Relaxed structures: Zn0.5Cd0.5Se/Zn0.125Cd0.5Mg0.375S0.8125Se0.1875 on InP(001)

Each layer is strained to the substrate's lattice, and an alloy is one quasirandom cell.

Bulk Zn0.125Cd0.5Mg0.375S0.8125Se0.1875, strained in its (001) plane (8 Cd, 6 Mg, 13 S, 3 Se and 2 Zn atoms), relaxed in r2SCAN+rVV10:
32
Lattice="8.3226 0 0 0 8.3226 0 0 0 11.1616" pbc="T T T"
Cd 0.047 4.18 0.675
Cd 4.133 4.237 0.728
Cd 8.317 8.296 0.724
Zn 4.178 8.238 0.769
S 2.191 8.235 2.045
S 6.141 8.289 2.092
S 2.064 4.236 2.206
Se 6.277 4.186 2.259
Cd 2.058 2.023 3.481
Mg 6.291 1.963 3.498
Mg 2.085 6.293 3.544
Mg 6.227 6.357 3.6
S 8.275 1.938 4.938
S 4.144 6.269 4.899
S 0.005 6.384 4.869
Se 4.223 2.067 4.974
Cd 8.285 4.186 6.219
Zn 8.301 8.292 6.25
Mg 4.163 4.252 6.279
Mg 4.162 8.246 6.327
S 1.988 8.296 7.489
S 2.112 4.19 7.604
S 6.32 8.235 7.557
S 6.181 4.254 7.676
Cd 2.047 2.039 8.957
Cd 6.272 2.049 8.959
Cd 2.097 6.289 9.048
Mg 6.244 6.285 9.06
S 0.004 2.066 10.448
S 8.278 6.251 10.392
Se 4.155 1.955 10.54
S 4.219 6.379 10.481

A superlattice of the two layers (24 Cd, 9 Mg, 19 S, 29 Se and 15 Zn atoms), relaxed in r2SCAN:
96
Lattice="8.3226 0 0 0 8.3226 0 0 0 34.363" pbc="T T T"
Cd 0.014 4.15 0.712
Zn 0.028 0.011 0.759
Cd 4.132 4.22 0.847
Cd 4.117 8.267 0.912
Se 6.385 0.081 2.241
Se 1.917 8.308 2.343
Se 6.273 4.08 2.352
Se 2.033 4.177 2.429
Zn 6.289 2.045 3.701
Zn 2.032 2.052 3.705
Zn 2.005 6.269 3.749
Cd 6.305 6.28 3.796
Se 4.157 1.963 4.981
Se 0.002 2.081 5.126
Se 4.027 6.344 5.131
Se 0.129 6.236 5.306
Zn 4.116 0.039 6.508
Zn 0.035 0.052 6.543
Cd 4.111 4.104 6.537
Zn 0.034 4.104 6.555
Se 6.235 0.006 7.797
Se 2.08 0.127 7.931
Se 6.352 4.159 7.934
Se 1.955 4.044 8.069
Zn 2.044 2.04 9.473
Cd 6.31 2.034 9.484
Cd 2.028 6.293 9.462
Cd 6.31 6.294 9.472
Se 4.056 2.076 10.847
Se 0.136 1.953 11.025
Se 4.167 6.235 10.986
Se 0.009 6.35 11.17
Cd 4.12 0.043 12.514
Cd 4.111 4.105 12.514
Zn 0.046 0.036 12.573
Cd 0.061 4.105 12.572
Se 6.334 0.142 13.945
Se 1.998 0.011 14.079
Se 6.22 4.024 14.075
Se 2.118 4.157 14.23
Cd 6.218 6.284 15.422
Zn 2.099 2.035 15.503
Zn 6.224 2.042 15.497
Zn 2.104 6.296 15.481
Se 0.001 2.06 16.805
Se 4.159 1.943 16.881
Se 0.097 6.252 16.852
Se 4.066 6.369 16.947
Cd 0.002 0.003 18.443
Zn 4.138 0.012 18.43
Cd 0.065 4.147 18.395
Cd 4.102 4.137 18.366
S 2.197 8.281 19.766
S 6.111 8.315 19.755
S 2.081 4.215 19.919
Se 6.248 4.169 19.912
Cd 2.062 2.037 21.234
Mg 6.275 1.969 21.191
Mg 2.106 6.295 21.214
Mg 6.206 6.354 21.234
S 8.319 6.393 22.504
S 8.252 1.949 22.63
S 4.154 6.265 22.578
Se 4.24 2.072 22.695
Cd 8.286 4.211 23.883
Zn 8.297 8.288 23.913
Mg 4.178 4.261 23.977
Mg 4.169 8.236 24.009
S 6.321 8.23 25.232
S 1.99 8.295 25.154
S 2.114 4.194 25.271
S 6.192 4.258 25.356
Cd 2.051 2.041 26.627
Cd 6.271 2.045 26.632
Cd 2.104 6.292 26.72
Mg 6.249 6.284 26.722
S 8.275 6.253 28.048
S 0.006 2.067 28.119
S 4.233 6.378 28.144
Se 4.157 1.96 28.221
Cd 0.033 4.189 29.499
Cd 8.306 8.29 29.548
Cd 4.153 4.248 29.575
Zn 4.185 8.233 29.601
S 2.184 8.205 30.859
S 6.147 8.279 30.942
S 2.058 4.262 31.017
Se 6.291 4.187 31.117
Cd 2.039 2.024 32.231
Mg 6.304 1.955 32.346
Mg 2.076 6.29 32.39
Mg 6.251 6.355 32.464
Se 4.186 2.061 33.727
S 4.143 6.264 33.709
S 8.311 1.93 33.755
S 0.023 6.391 33.774
